Relaxed crystal structures

CuZnSe2 (I-42d), relaxed in r2SCAN:
{"group": "I-42d", "cell": {"a": 5.542, "c": 11.16}, "sites": [["Cu", "4a", 0, 0, 0], ["Zn", "4b", 0, 0, 0.5], ["Se", "8d", 0.2392, 0.25, 0.125]]}

CuZnSe2 (R3m), relaxed in r2SCAN:
{"group": "R3m", "cell": {"a": 3.931, "c": 38.346}, "sites": [["Cu", "3a", 0, 0, 0], ["Cu", "3a", 0, 0, 0.7478], ["Zn", "3a", 0, 0, 0.499], ["Zn", "3a", 0, 0, 0.2522], ["Se", "3a", 0, 0, 0.0623], ["Se", "3a", 0, 0, 0.8101], ["Se", "3a", 0, 0, 0.5629], ["Se", "3a", 0, 0, 0.3158]]}

CuZnSe2 (R3m), relaxed in PBEsol:
{"group": "R3m", "cell": {"a": 3.904, "c": 38.054}, "sites": [["Cu", "3a", 0, 0, 0], ["Cu", "3a", 0, 0, 0.7476], ["Zn", "3a", 0, 0, 0.4991], ["Zn", "3a", 0, 0, 0.2526], ["Se", "3a", 0, 0, 0.0623], ["Se", "3a", 0, 0, 0.8098], ["Se", "3a", 0, 0, 0.563], ["Se", "3a", 0, 0, 0.3162]]}

Cu2Zn3Se5 (R3m), relaxed in r2SCAN:
{"group": "R3m", "cell": {"a": 3.947, "c": 48.137}, "sites": [["Cu", "3a", 0, 0, 0], ["Cu", "3a", 0, 0, 0.3978], ["Zn", "3a", 0, 0, 0.7982], ["Zn", "3a", 0, 0, 0.2002], ["Zn", "3a", 0, 0, 0.6023], ["Se", "3a", 0, 0, 0.0496], ["Se", "3a", 0, 0, 0.4474], ["Se", "3a", 0, 0, 0.8492], ["Se", "3a", 0, 0, 0.2511], ["Se", "3a", 0, 0, 0.653]]}

CuZnSe2 (R3m), relaxed in r2SCAN:
{"group": "R3m", "cell": {"a": 3.937, "c": 76.51}, "sites": [["Cu", "3a", 0, 0, 0], ["Cu", "3a", 0, 0, 0.3735], ["Cu", "3a", 0, 0, 0.7467], ["Cu", "3a", 0, 0, 0.1204], ["Zn", "3a", 0, 0, 0.4962], ["Zn", "3a", 0, 0, 0.8727], ["Zn", "3a", 0, 0, 0.2493], ["Zn", "3a", 0, 0, 0.626], ["Se", "3a", 0, 0, 0.0314], ["Se", "3a", 0, 0, 0.4045], ["Se", "3a", 0, 0, 0.7776], ["Se", "3a", 0, 0, 0.1517], ["Se", "3a", 0, 0, 0.5283], ["Se", "3a", 0, 0, 0.9048], ["Se", "3a", 0, 0, 0.2813], ["Se", "3a", 0, 0, 0.6579]]}

Zn3AlSe4 (P-43m), relaxed in r2SCAN:
{"group": "P-43m", "cell": {"a": 5.761}, "sites": [["Al", "1a", 0, 0, 0], ["Zn", "3c", 0, 0.5, 0.5], ["Se", "4e", 0.248, 0.248, 0.248]]}

ZnScSe (P4/nmm), relaxed in r2SCAN:
{"group": "P4/nmm", "origin": 1, "cell": {"a": 3.772, "c": 8.194}, "sites": [["Zn", "2a", 0, 0, 0], ["Sc", "2c", 0, 0.5, 0.3064], ["Se", "2c", 0, 0.5, 0.6507]]}

CuZnSe2 (P-4m2), relaxed in r2SCAN:
{"group": "P-4m2", "cell": {"a": 3.955, "c": 21.897}, "sites": [["Se", "1a", 0, 0, 0], ["Cu", "2g", 0, 0.5, 0.0593], ["Se", "2f", 0.5, 0.5, 0.1175], ["Cu", "2g", 0, 0.5, 0.8221], ["Se", "2e", 0, 0, 0.2377], ["Zn", "2g", 0, 0.5, 0.303], ["Se", "2f", 0.5, 0.5, 0.3689], ["Zn", "2g", 0, 0.5, 0.5657], ["Se", "1d", 0, 0, 0.5]]}

CuZnSe2 (P3m1), relaxed in r2SCAN:
{"group": "P3m1", "cell": {"a": 3.905, "c": 26.011}, "sites": [["Cu", "1b", "1/3", "2/3", 0], ["Cu", "1c", "2/3", "1/3", 0.1222], ["Cu", "1b", "1/3", "2/3", 0.244], ["Cu", "1c", "2/3", "1/3", 0.366], ["Zn", "1b", "1/3", "2/3", 0.4921], ["Zn", "1c", "2/3", "1/3", 0.6203], ["Zn", "1b", "1/3", "2/3", 0.7485], ["Zn", "1c", "2/3", "1/3", 0.8771], ["Se", "1b", "1/3", "2/3", 0.0917], ["Se", "1c", "2/3", "1/3", 0.213], ["Se", "1b", "1/3", "2/3", 0.3343], ["Se", "1c", "2/3", "1/3", 0.4578], ["Se", "1b", "1/3", "2/3", 0.5864], ["Se", "1c", "2/3", "1/3", 0.7145], ["Se", "1b", "1/3", "2/3", 0.8425], ["Se", "1c", "2/3", "1/3", 0.9708]]}

AgZnSe2 (P-4m2), relaxed in r2SCAN:
{"group": "P-4m2", "cell": {"a": 3.984, "c": 24.34}, "sites": [["Se", "1a", 0, 0, 0], ["Ag", "2g", 0, 0.5, 0.066], ["Se", "2f", 0.5, 0.5, 0.1319], ["Ag", "2g", 0, 0.5, 0.8014], ["Se", "2e", 0, 0, 0.2664], ["Zn", "2g", 0, 0.5, 0.324], ["Se", "2f", 0.5, 0.5, 0.3832], ["Zn", "2g", 0, 0.5, 0.5586], ["Se", "1d", 0, 0, 0.5]]}

CuZnSe2 (P3m1), relaxed in r2SCAN:
{"group": "P3m1", "cell": {"a": 3.941, "c": 38.171}, "sites": [["Cu", "1a", 0, 0, 0], ["Cu", "1b", "1/3", "2/3", 0.0804], ["Cu", "1c", "2/3", "1/3", 0.1604], ["Cu", "1a", 0, 0, 0.2399], ["Cu", "1b", "1/3", "2/3", 0.3196], ["Cu", "1c", "2/3", "1/3", 0.4004], ["Zn", "1a", 0, 0, 0.4854], ["Zn", "1b", "1/3", "2/3", 0.572], ["Zn", "1c", "2/3", "1/3", 0.6586], ["Zn", "1a", 0, 0, 0.7452], ["Zn", "1b", "1/3", "2/3", 0.8318], ["Zn", "1c", "2/3", "1/3", 0.9186], ["Se", "1a", 0, 0, 0.0628], ["Se", "1b", "1/3", "2/3", 0.1422], ["Se", "1c", "2/3", "1/3", 0.2222], ["Se", "1a", 0, 0, 0.302], ["Se", "1b", "1/3", "2/3", 0.3814], ["Se", "1c", "2/3", "1/3", 0.4631], ["Se", "1a", 0, 0, 0.5497], ["Se", "1b", "1/3", "2/3", 0.6362], ["Se", "1c", "2/3", "1/3", 0.7228], ["Se", "1a", 0, 0, 0.8093], ["Se", "1b", "1/3", "2/3", 0.8958], ["Se", "1c", "2/3", "1/3", 0.9825]]}
